Relaxed structures from a DFT study of these cases:
- W on Ga's site with added H near the interface of amorphous Al2O3 on amorphous InGaZnO4
- W on Ga's site near the interface of amorphous Al2O3 on amorphous InGaZnO4

They can include metastable forms and reference structures, such as a clean host or a free molecule. Learned potentials proposed many of the starting structures, and made any amorphous part.

A periodic cell (Al52Ga19HIn20O158WZn20, charge +3, net moment 1 μB), relaxed in r2SCAN:
271
Lattice="11 0 0 0 11 0 0 0 25.6374" pbc="T T T"
O 7.561 9.479 0.196
O 0.265 9.905 0.209
Ga 8.303 3.737 0.285
In 2.58 3.904 0.523
O 5.681 7.169 0.633
Zn 6.981 0.256 0.729
Zn 3.56 0.498 0.68
Ga 5.69 5.281 1.047
In 9.398 9.077 1
O 9 5.274 1.132
In 3.562 7.49 1.084
O 1.385 7.712 1.129
O 5.825 3.214 1.162
In 10.965 6.12 1.153
O 3.838 5.351 1.363
O 9.08 2.613 1.562
Zn 10.969 2.879 1.629
O 0.418 0.955 1.736
O 3.145 2.142 1.736
O 3.28 9.861 1.701
Zn 1.414 9.636 1.82
O 0.967 4.419 2.174
O 5.744 0.267 2.355
O 8.719 10.632 2.372
Ga 5.583 2.093 2.532
O 9.629 7.535 2.477
O 6.394 5.543 2.829
Ga 10.29 0.318 3.024
Zn 8.455 5.819 2.952
O 4.284 7.709 3.066
Zn 8.677 2.888 3.393
Ga 2.756 1.993 3.516
O 0.317 9.733 3.453
In 4.209 9.887 3.571
O 1.027 6.683 3.668
O 7.01 2.114 3.771
Zn 4.93 4.713 3.869
Ga 10.707 7.953 3.909
O 4.504 2.704 3.954
Ga 1.369 4.859 3.951
In 7.329 10.939 4.067
Zn 2.861 7.096 4.209
In 6.082 7.355 4.158
O 9.367 4.424 4.315
O 9.98 1.488 4.41
O 1.558 2.992 4.45
O 2.886 0.43 4.502
O 6.005 9.4 4.465
O 3.187 5.178 4.587
O 7.998 6.86 4.853
Zn 1.44 10.059 5.026
O 2.881 8.802 5.093
Ga 5.78 2.452 5.419
Zn 10.748 3.204 5.361
O 6.23 4.261 5.437
O 8.733 10.084 5.412
O 10.673 8.137 5.714
O 6.567 0.899 5.91
O 0.79 4.902 5.908
In 8.256 5.024 5.977
O 5.157 6.917 6
In 9.758 0.592 6.395
In 2.681 4.021 6.403
In 8.671 8.237 6.45
Zn 2.832 0.866 6.613
O 4.28 2.527 6.697
Zn 0.289 6.554 6.714
O 0.76 10.756 6.708
In 3.804 8.194 6.876
O 9.741 2.706 7.005
Zn 5.579 5.311 7.004
O 4.124 10.373 7.238
O 9.388 6.306 7.343
O 1.772 2.417 7.397
O 1.68 7.691 7.614
In 6.416 10.733 7.57
O 7.049 8.705 7.676
O 3.779 5.253 7.772
O 7.253 4.575 7.876
Ga 0.779 9.321 7.875
O 8.454 0.46 8.061
Ga 4.396 2.296 8.55
In 8.029 2.594 8.505
O 10.077 9.08 8.612
O 6.121 1.724 8.699
In 0.223 3.055 8.675
Zn 8.639 5.506 8.992
O 4.15 8.226 8.98
Ga 3.898 10.12 9.131
O 3.46 0.934 9.365
O 1.918 9.708 9.369
In 6.314 8.086 9.512
O 10.921 1.223 9.639
O 9.415 3.808 9.628
Ga 3.95 5.221 9.565
Zn 2.107 7.667 9.608
O 5.784 10.212 9.689
In 9.376 10.914 9.883
Zn 1.627 0.552 9.958
O 4.268 3.452 10.013
O 1.621 4.005 9.968
Ga 9.936 7.947 10.104
O 5.448 6.207 10.24
O 8.27 7.053 10.207
O 0.389 6.913 10.391
Zn 6.206 0.974 10.559
O 8.094 1.457 10.574
O 3.015 6.34 10.783
Ga 2.781 3.011 11.11
O 9.776 9.401 11.289
In 1.05 5.306 11.607
O 2.155 1.386 11.676
In 9.203 2.763 11.721
O 5.683 8.372 11.796
W 4.608 6.909 11.909
H 3.055 10.916 11.916
O 3.34 9.967 11.963
Zn 8.073 6.3 12.058
O 5.354 1.051 12.265
O 10.943 3.615 12.308
O 8.132 4.495 12.423
O 2.869 4.251 12.45
Zn 5.204 10.155 12.636
O 10.134 0.955 12.822
O 5.521 5.874 12.932
Ga 0.931 1.276 13.045
O 3.355 7.505 13.117
Ga 9.906 9.117 13.097
O 8.421 7.83 13.203
Ga 2.278 9.172 13.312
O 0.587 8.308 13.431
O 0.45 5.654 13.635
Ga 6.037 1.901 13.699
O 7.865 2.143 13.756
Zn 4.054 4.276 13.876
O 1.557 10.787 13.953
O 5.876 3.678 14.119
Al 0.056 3.997 14.109
Al 7.76 4.018 14.085
O 6.402 10.062 14.197
O 1.048 2.536 14.325
Ga 7.19 8.419 14.401
Al 0.578 7.014 14.678
O 9.483 9.881 14.702
In 9.353 1.028 14.833
O 9.439 3.782 14.893
O 7.504 5.587 15.028
O 3.195 9.193 15.013
O 5.728 7.572 15.345
O 5.355 1.366 15.393
O 4.125 5.73 15.352
Al 3.717 7.528 15.441
O 2.019 6.806 15.617
O 3.18 3.443 15.713
Al 2.062 10.449 15.662
Al 5.853 5.676 15.799
O 10.204 7.247 15.766
Al 6.232 10.894 15.781
O 0.741 4.283 16.032
Al 1.432 2.517 16.07
Al 2.451 5.084 16.091
Al 8.644 6.435 16.142
O 8.064 8.251 16.197
O 7.879 0.278 16.284
O 2.347 1.037 16.287
Al 9.89 9 16.25
O 0.577 9.656 16.327
Al 4.67 2.73 16.403
O 10.582 1.864 16.468
Al 9.791 3.518 16.705
O 5.769 4.109 16.774
O 5.538 9.71 16.86
Al 6.45 8.146 17.047
O 8.947 5.088 17.234
O 8.071 2.783 17.272
O 3.966 7.665 17.344
O 6.738 6.347 17.39
O 2.775 10.167 17.624
Al 7.277 4.305 17.675
Al 7.916 1.135 17.831
O 2.541 5.227 17.845
O 4.34 1.962 17.931
Al 4.205 9.315 17.926
O 1.589 2.594 18.029
Al 1.049 9.596 18.038
Al 2.689 1.08 18.137
O 10.129 9.092 18.345
Al 2.746 6.866 18.407
O 10.356 3.486 18.499
O 1.383 7.964 18.549
O 6.49 0.502 18.651
Al 10.927 1.772 18.655
Al 1.19 4.294 18.656
O 0.911 0.193 18.797
O 9.363 0.801 18.763
O 0.149 5.733 18.845
O 6.789 8.459 18.76
Al 9.495 5.024 19.217
Al 7.243 6.741 19.219
Al 10.727 7.411 19.24
O 8.986 6.831 19.295
O 7.497 4.74 19.372
Al 5.144 1.504 19.487
Al 9.491 10.264 19.617
O 4.576 9.319 19.668
Al 6.401 9.945 19.838
O 3.378 0.862 19.859
O 3.469 6.727 19.992
O 0.493 1.893 20.428
O 1.893 4.237 20.35
O 5.956 6.365 20.378
O 6.014 2.788 20.456
O 8.026 10.159 20.512
Al 1.006 0.172 20.703
Al 6.155 4.598 20.83
Al 4.869 7.741 20.805
O 2.106 9.744 20.824
O 5.59 0.339 20.89
O 9.805 4.701 20.935
O 0.145 7.463 20.96
O 10.496 10.291 21.019
Al 3.785 10.466 20.973
Al 2.962 5.455 21.105
Al 1.308 2.985 21.485
O 6.235 8.769 21.467
O 4.388 4.543 21.653
Al 6.619 1.65 21.837
Al 0.075 5.779 21.822
Al 1.688 8.166 21.772
O 3.625 8.249 22.029
O 8.284 2.335 22.247
O 1.834 6.276 22.179
Al 7.617 9.614 22.156
O 7.209 4.843 22.311
Al 8.898 4.189 22.393
O 1.01 0.444 22.511
O 2.696 2.435 22.499
O 0.447 3.967 22.639
Al 10.626 10.219 22.847
O 3.884 10.931 22.767
Al 4.142 3.344 22.937
O 7.005 0.098 23.015
O 9.09 9.069 22.982
O 5.615 2.384 23.134
O 9.787 5.934 23.072
Al 2.472 0.834 23.31
O 0.787 8.843 23.258
O 5.036 6.431 23.569
Al 6.592 5.754 23.71
Al 4.151 7.899 23.655
Al 9.284 7.449 23.757
Al 5.365 10.823 23.76
Al 8.715 1.71 23.869
O 10.019 0.528 24.165
O 9.335 3.535 24.207
O 7.587 7.163 24.192
O 5.362 9.115 24.246
Al 0.124 3.923 24.337
O 4.054 3.45 24.702
O 2.838 8.05 24.785
O 2.157 0.517 24.971
Al 5.716 2.616 25.025
Al 1.047 8.381 25.001
O 6.707 4.607 25.099
O 5.205 0.796 25.248
O 7.505 1.949 25.171
O 1.018 5.139 25.218
O 10.281 7.64 25.212
Al 6.553 8.213 25.198
O 0.619 2.568 25.351
Al 0.447 0.734 25.491

A periodic cell (Al52Ga19HIn20O158WZn20, charge +4), relaxed in r2SCAN:
271
Lattice="11 0 0 0 11 0 0 0 25.6374" pbc="T T T"
O 7.553 9.49 0.203
O 0.264 9.914 0.225
Ga 8.309 3.735 0.292
In 2.585 3.911 0.518
Zn 3.566 0.489 0.684
O 5.692 7.174 0.653
Zn 6.981 0.264 0.759
Ga 5.694 5.282 1.05
In 9.39 9.096 0.99
In 3.573 7.494 1.078
O 1.393 7.718 1.141
O 5.833 3.222 1.175
O 9.005 5.27 1.154
In 10.96 6.138 1.157
O 3.842 5.351 1.381
O 9.072 2.615 1.59
Zn 10.957 2.897 1.628
O 3.255 9.874 1.725
O 0.418 0.973 1.75
O 3.177 2.144 1.756
Zn 1.392 9.635 1.843
O 0.957 4.431 2.174
O 5.707 0.279 2.383
O 8.676 10.657 2.381
Ga 5.505 2.108 2.534
O 9.572 7.565 2.478
O 6.375 5.557 2.85
Zn 8.425 5.84 2.949
Ga 10.25 0.357 3.009
O 4.259 7.722 3.075
Zn 8.617 2.911 3.4
Ga 2.715 2.008 3.522
O 0.264 9.76 3.461
In 4.174 9.906 3.592
O 0.931 6.702 3.661
O 6.949 2.137 3.785
Zn 4.878 4.739 3.851
Ga 1.309 4.883 3.947
Ga 10.627 7.992 3.921
O 4.457 2.736 3.978
Zn 2.769 7.129 4.127
In 7.274 10.963 4.075
In 6.04 7.366 4.176
O 9.934 1.505 4.417
O 9.299 4.433 4.351
O 2.848 0.454 4.52
O 1.518 3.015 4.454
O 5.962 9.415 4.495
O 3.133 5.223 4.559
O 7.957 6.892 4.872
Zn 1.4 10.11 5.022
O 2.803 8.803 5.071
Ga 5.747 2.477 5.424
Zn 10.701 3.228 5.385
O 6.167 4.296 5.466
O 8.635 10.103 5.46
O 10.582 8.169 5.724
O 0.73 4.937 5.892
O 6.562 0.945 5.953
In 8.174 5.059 5.987
O 5.163 6.934 6.044
In 2.638 4.044 6.344
In 9.689 0.62 6.382
In 8.588 8.255 6.486
Zn 2.8 0.902 6.666
O 4.247 2.569 6.705
Zn 0.213 6.582 6.696
O 0.691 10.8 6.698
In 3.72 8.161 6.836
O 9.718 2.707 7.035
Zn 5.49 5.302 7.058
O 4.105 10.36 7.144
O 1.7 2.479 7.353
O 9.317 6.33 7.361
O 1.576 7.748 7.601
In 6.415 10.727 7.581
O 3.629 5.353 7.704
O 7.011 8.702 7.782
O 7.213 4.569 7.898
Ga 0.688 9.38 7.868
O 8.453 0.487 8.095
Ga 4.412 2.328 8.547
In 8.024 2.614 8.53
O 9.979 9.149 8.602
O 6.122 1.73 8.728
In 0.248 3.049 8.706
O 4.043 8.256 8.923
Zn 8.601 5.514 9.009
Ga 3.844 10.16 9.008
O 3.374 0.954 9.185
O 1.838 9.767 9.358
Ga 3.521 5.249 9.507
O 9.463 3.84 9.62
Zn 1.935 7.761 9.587
In 6.107 8.056 9.569
O 5.687 10.231 9.679
O 0.011 1.272 9.778
O 4.222 3.529 9.913
In 9.434 10.981 9.896
O 1.703 4.181 9.971
Ga 9.684 7.999 10.06
Zn 1.736 0.567 10.182
O 5.141 6.108 10.231
O 8.057 7.045 10.204
O 0.124 6.942 10.254
Zn 6.231 0.951 10.568
O 8.121 1.494 10.586
O 2.725 6.487 10.79
Ga 2.887 3.22 11.187
H 3.449 9.05 11.33
O 9.657 9.42 11.287
In 0.846 5.48 11.523
O 5.32 8.254 11.643
O 2.28 1.626 11.729
In 9.301 2.757 11.735
O 3.203 9.808 11.878
W 4.508 6.575 11.993
Zn 7.835 6.254 12.09
O 5.404 0.962 12.277
O 0.047 3.691 12.264
O 3.486 4.622 12.312
O 8.244 4.465 12.418
Zn 5.138 10.071 12.586
O 10.257 1.037 12.821
O 5.888 6.004 12.901
Ga 1.066 1.297 13.068
Ga 9.878 9.037 13.076
O 8.395 7.794 13.179
O 3.418 7.369 13.264
Ga 2.267 9.138 13.349
O 0.588 8.272 13.412
O 0.607 5.657 13.629
Ga 6.104 1.856 13.68
O 7.932 2.11 13.758
O 5.954 3.649 14.05
Zn 4.098 4.158 14.029
O 1.615 10.787 13.957
Al 0.14 4.018 14.098
Al 7.825 3.996 14.075
O 6.383 10.014 14.161
O 1.219 2.62 14.282
Ga 7.189 8.384 14.4
Al 0.628 7.004 14.705
O 9.517 9.858 14.662
In 9.406 0.994 14.813
O 9.521 3.792 14.862
O 7.551 5.55 15.046
O 3.225 9.186 15.004
O 5.411 1.353 15.387
O 4.178 5.701 15.38
Al 3.764 7.504 15.391
O 5.759 7.548 15.357
O 3.257 3.43 15.726
O 2.062 6.805 15.654
Al 2.11 10.444 15.682
Al 5.906 5.665 15.825
O 10.229 7.231 15.754
Al 6.266 10.859 15.75
O 0.805 4.285 16.031
Al 1.469 2.512 16.066
Al 2.502 5.086 16.12
Al 8.67 6.419 16.16
O 8.092 8.242 16.187
Al 9.911 8.992 16.234
O 7.918 0.234 16.263
O 2.392 1.04 16.282
O 0.6 9.651 16.313
O 10.644 1.863 16.389
Al 4.736 2.689 16.431
Al 9.836 3.499 16.685
O 5.826 4.077 16.769
O 5.571 9.702 16.855
Al 6.478 8.137 17.053
O 8.125 2.749 17.238
O 8.992 5.06 17.233
O 4.013 7.653 17.338
O 6.791 6.337 17.389
O 2.8 10.152 17.603
Al 7.334 4.264 17.674
Al 7.954 1.103 17.81
O 4.373 1.938 17.947
O 2.59 5.211 17.867
Al 4.234 9.303 17.918
O 1.621 2.582 18.028
Al 1.068 9.582 18.032
Al 2.717 1.065 18.146
O 10.163 9.08 18.342
Al 2.79 6.863 18.404
O 10.39 3.46 18.487
O 1.416 7.951 18.543
O 6.531 0.495 18.653
O 9.408 0.78 18.739
Al 10.967 1.762 18.688
Al 1.231 4.282 18.667
O 0.953 0.184 18.798
O 0.184 5.713 18.845
O 6.827 8.447 18.762
Al 9.531 5.005 19.214
Al 7.279 6.725 19.218
Al 10.763 7.394 19.236
O 9.021 6.813 19.28
O 7.532 4.715 19.367
Al 5.177 1.486 19.501
Al 9.52 10.249 19.616
O 4.606 9.311 19.662
Al 6.432 9.934 19.837
O 3.405 0.844 19.867
O 3.499 6.721 19.997
O 0.526 1.882 20.441
O 1.921 4.225 20.363
O 5.989 6.353 20.374
O 6.035 2.778 20.467
O 8.056 10.156 20.515
Al 1.041 0.157 20.711
Al 6.18 4.588 20.833
Al 4.899 7.731 20.802
O 2.132 9.73 20.83
O 5.62 0.325 20.896
O 9.831 4.692 20.937
O 0.169 7.453 20.959
O 10.525 10.285 21.018
Al 3.815 10.447 20.982
Al 2.988 5.45 21.11
Al 1.331 2.98 21.501
O 6.263 8.759 21.468
O 4.414 4.542 21.664
Al 6.639 1.645 21.848
Al 0.098 5.774 21.825
Al 1.71 8.158 21.776
O 3.655 8.246 22.028
O 1.858 6.272 22.184
Al 7.639 9.615 22.159
O 8.304 2.334 22.257
O 7.23 4.84 22.318
Al 8.919 4.185 22.397
O 1.033 0.434 22.518
O 2.717 2.43 22.513
O 0.464 3.962 22.649
Al 10.646 10.216 22.848
O 3.907 10.928 22.776
Al 4.162 3.341 22.945
O 7.028 0.097 23.026
O 9.11 9.07 22.989
O 5.632 2.376 23.147
O 9.809 5.931 23.077
Al 2.494 0.827 23.318
O 0.802 8.837 23.264
O 5.054 6.433 23.596
Al 6.61 5.752 23.715
Al 4.166 7.901 23.659
Al 9.301 7.448 23.76
Al 5.387 10.825 23.773
Al 8.725 1.707 23.88
O 10.038 0.534 24.174
O 9.348 3.536 24.224
O 7.605 7.162 24.205
Al 0.134 3.933 24.346
O 5.373 9.116 24.255
O 4.069 3.452 24.713
O 2.85 8.056 24.791
O 2.166 0.52 24.981
Al 5.729 2.617 25.035
Al 1.057 8.386 25.008
O 6.719 4.61 25.111
O 7.518 1.952 25.186
O 1.024 5.152 25.228
O 10.289 7.647 25.223
Al 6.561 8.21 25.203
O 5.218 0.795 25.267
O 0.639 2.582 25.368
Al 0.457 0.743 25.495

A periodic cell (Al52Ga19HIn20O158WZn20, charge +4), relaxed in r2SCAN:
271
Lattice="11 0 0 0 11 0 0 0 25.6374" pbc="T T T"
O 7.55 9.49 0.22
O 0.258 9.919 0.226
Ga 8.305 3.744 0.296
In 2.583 3.926 0.526
O 5.68 7.182 0.65
Zn 6.962 0.267 0.731
Zn 3.55 0.517 0.684
In 9.392 9.095 1.006
Ga 5.695 5.296 1.053
In 3.564 7.502 1.092
O 1.387 7.727 1.148
O 5.829 3.234 1.174
O 8.999 5.284 1.151
In 10.96 6.137 1.151
O 3.843 5.36 1.399
O 9.086 2.627 1.583
Zn 10.975 2.902 1.636
O 0.423 0.976 1.749
O 3.274 9.889 1.722
O 3.156 2.163 1.751
Zn 1.41 9.657 1.828
O 0.965 4.45 2.186
O 5.739 0.291 2.382
O 8.715 10.646 2.398
Ga 5.568 2.119 2.542
O 9.621 7.557 2.491
O 6.393 5.572 2.846
Ga 10.284 0.349 3.028
Zn 8.45 5.845 2.957
O 4.283 7.736 3.078
Zn 8.673 2.919 3.404
Ga 2.747 2.027 3.526
O 0.315 9.764 3.466
In 4.207 9.919 3.583
O 1.014 6.708 3.698
O 7 2.152 3.782
Zn 4.909 4.748 3.854
Ga 10.704 7.989 3.912
O 4.495 2.744 3.968
Ga 1.367 4.887 3.962
In 7.315 10.973 4.07
Zn 2.845 7.132 4.198
In 6.072 7.381 4.17
O 9.361 4.447 4.344
O 9.977 1.511 4.427
O 2.886 0.473 4.523
O 1.547 3.029 4.452
O 5.997 9.429 4.492
O 3.183 5.218 4.614
O 7.985 6.891 4.87
Zn 1.443 10.114 5.028
O 2.864 8.832 5.092
Ga 5.771 2.502 5.425
Zn 10.761 3.228 5.384
O 8.694 10.125 5.447
O 6.223 4.307 5.45
O 10.651 8.179 5.718
O 6.567 0.957 5.923
O 0.789 4.941 5.931
In 8.244 5.057 5.987
O 5.154 6.948 6.023
In 9.74 0.63 6.403
In 2.686 4.097 6.441
In 8.66 8.266 6.449
Zn 2.837 0.935 6.634
O 4.277 2.6 6.721
Zn 0.277 6.599 6.702
O 0.736 10.799 6.705
In 3.792 8.228 6.869
O 9.73 2.737 7.018
Zn 5.564 5.336 7.02
O 4.114 10.405 7.19
O 9.382 6.34 7.348
O 1.74 2.478 7.364
O 1.658 7.749 7.612
In 6.428 10.774 7.556
O 7.057 8.74 7.683
O 3.789 5.307 7.846
O 7.255 4.612 7.887
Ga 0.758 9.381 7.878
O 8.458 0.492 8.083
In 8.041 2.628 8.518
Ga 4.412 2.377 8.576
O 10.069 9.117 8.633
O 6.133 1.809 8.714
In 0.234 3.071 8.693
Zn 8.653 5.53 9.001
O 4.16 8.28 8.965
Ga 3.898 10.177 9.07
O 3.44 0.985 9.287
O 1.921 9.75 9.365
In 6.318 8.14 9.508
O 10.961 1.217 9.609
O 9.428 3.832 9.631
Zn 2.03 7.732 9.596
O 5.777 10.295 9.608
Ga 3.975 5.304 9.65
In 9.399 10.951 9.904
Zn 1.668 0.561 10.044
O 4.254 3.515 10.049
O 1.612 4.095 9.959
Ga 9.887 7.968 10.114
O 8.229 7.079 10.181
O 5.397 6.324 10.347
O 0.339 6.929 10.382
Zn 6.203 1.007 10.553
O 8.098 1.473 10.587
O 2.981 6.517 10.819
Ga 2.75 3.085 11.125
O 9.761 9.419 11.299
In 0.971 5.331 11.62
O 5.82 8.543 11.645
O 2.157 1.463 11.669
In 9.184 2.784 11.752
W 4.43 7.324 11.847
O 3.464 9.118 11.937
Zn 7.804 6.325 12.032
O 5.299 1.048 12.24
O 10.958 3.594 12.306
O 2.832 4.349 12.437
O 8.174 4.522 12.427
Zn 5.154 10.187 12.594
O 5.846 6.258 12.733
O 10.132 0.978 12.832
Ga 0.937 1.318 13.022
Ga 9.88 9.072 13.102
O 8.417 7.822 13.214
Ga 2.218 9.205 13.298
O 3.624 7.101 13.424
O 0.591 8.283 13.436
O 0.396 5.654 13.644
Ga 5.976 1.949 13.664
H 5.847 6.441 13.685
O 7.811 2.154 13.754
Zn 3.997 4.349 13.882
O 1.623 10.822 13.902
O 5.829 3.753 13.983
Al 0.043 3.989 14.118
Al 7.746 4.029 14.068
O 6.359 10.086 14.185
O 1.054 2.545 14.33
Ga 7.243 8.504 14.423
Al 0.571 6.992 14.705
O 9.461 9.869 14.698
In 9.323 1.04 14.83
O 9.425 3.752 14.89
O 3.156 9.138 14.955
O 7.467 5.559 15.056
O 5.752 7.554 15.317
O 5.336 1.402 15.367
Al 3.73 7.47 15.387
O 4.167 5.671 15.461
O 2.025 6.754 15.613
O 3.16 3.429 15.72
Al 2.08 10.434 15.655
O 10.195 7.238 15.781
Al 6.2 10.919 15.766
Al 5.863 5.645 15.939
Al 1.419 2.498 16.076
O 0.715 4.269 16.051
Al 2.441 5.056 16.129
Al 8.632 6.42 16.148
O 8.063 8.249 16.211
O 7.856 0.269 16.269
O 2.346 1.023 16.28
Al 9.888 8.995 16.263
O 0.579 9.648 16.299
Al 4.641 2.716 16.421
O 10.585 1.846 16.462
Al 9.809 3.507 16.707
O 5.801 4.044 16.807
O 5.523 9.713 16.838
Al 6.44 8.154 17.043
O 8.931 5.065 17.236
O 8.105 2.738 17.282
O 3.974 7.654 17.329
O 6.723 6.356 17.418
O 2.775 10.144 17.591
Al 7.308 4.226 17.716
Al 7.92 1.096 17.833
O 4.329 1.932 17.937
O 2.538 5.21 17.873
Al 4.205 9.301 17.923
O 1.585 2.58 18.03
Al 1.049 9.583 18.019
Al 2.676 1.059 18.143
O 10.134 9.084 18.329
Al 2.756 6.86 18.405
O 10.355 3.473 18.51
O 1.385 7.952 18.535
O 6.486 0.49 18.655
Al 10.925 1.757 18.66
Al 1.184 4.277 18.677
O 0.925 0.179 18.789
O 9.371 0.769 18.758
O 0.145 5.72 18.847
O 6.787 8.466 18.756
Al 9.495 5.018 19.229
Al 7.243 6.745 19.224
Al 10.734 7.399 19.237
O 8.986 6.829 19.287
O 7.505 4.726 19.388
Al 5.136 1.49 19.498
Al 9.492 10.241 19.622
O 4.572 9.312 19.667
Al 6.399 9.94 19.845
O 3.37 0.843 19.866
O 3.468 6.723 19.997
O 0.496 1.881 20.428
O 1.889 4.227 20.366
O 5.959 6.362 20.381
O 6.006 2.784 20.461
O 8.027 10.151 20.518
Al 1.013 0.16 20.703
Al 6.153 4.596 20.842
Al 4.867 7.735 20.809
O 2.105 9.732 20.83
O 5.588 0.332 20.899
O 9.803 4.706 20.947
O 0.146 7.458 20.959
O 10.502 10.28 21.018
Al 3.784 10.451 20.984
Al 2.959 5.451 21.11
Al 1.3 2.973 21.497
O 6.233 8.765 21.472
O 4.388 4.547 21.665
Al 6.616 1.651 21.845
Al 0.075 5.778 21.829
Al 1.685 8.161 21.778
O 3.628 8.249 22.035
O 1.833 6.275 22.187
Al 7.613 9.615 22.163
O 8.281 2.341 22.259
O 7.208 4.846 22.323
Al 8.896 4.191 22.404
O 1.009 0.442 22.512
O 2.693 2.435 22.512
O 0.439 3.96 22.646
Al 10.625 10.221 22.849
O 3.881 10.929 22.777
Al 4.138 3.347 22.947
O 7.004 0.101 23.024
O 9.089 9.076 22.992
O 5.612 2.384 23.145
O 9.793 5.937 23.087
Al 2.469 0.832 23.315
O 0.783 8.842 23.267
O 5.037 6.44 23.595
Al 6.594 5.763 23.718
Al 4.151 7.908 23.664
Al 9.287 7.456 23.766
Al 5.363 10.833 23.769
Al 8.712 1.715 23.88
O 10.021 0.537 24.175
O 9.334 3.54 24.224
O 7.59 7.172 24.206
Al 0.123 3.934 24.345
O 5.361 9.125 24.258
O 4.057 3.464 24.714
O 2.838 8.063 24.799
O 2.151 0.524 24.979
Al 5.718 2.63 25.033
Al 1.047 8.393 25.011
O 6.712 4.619 25.112
O 7.505 1.957 25.187
O 1.02 5.151 25.225
O 10.279 7.653 25.227
Al 6.551 8.222 25.206
O 5.203 0.806 25.263
O 0.623 2.584 25.366
Al 0.443 0.749 25.497
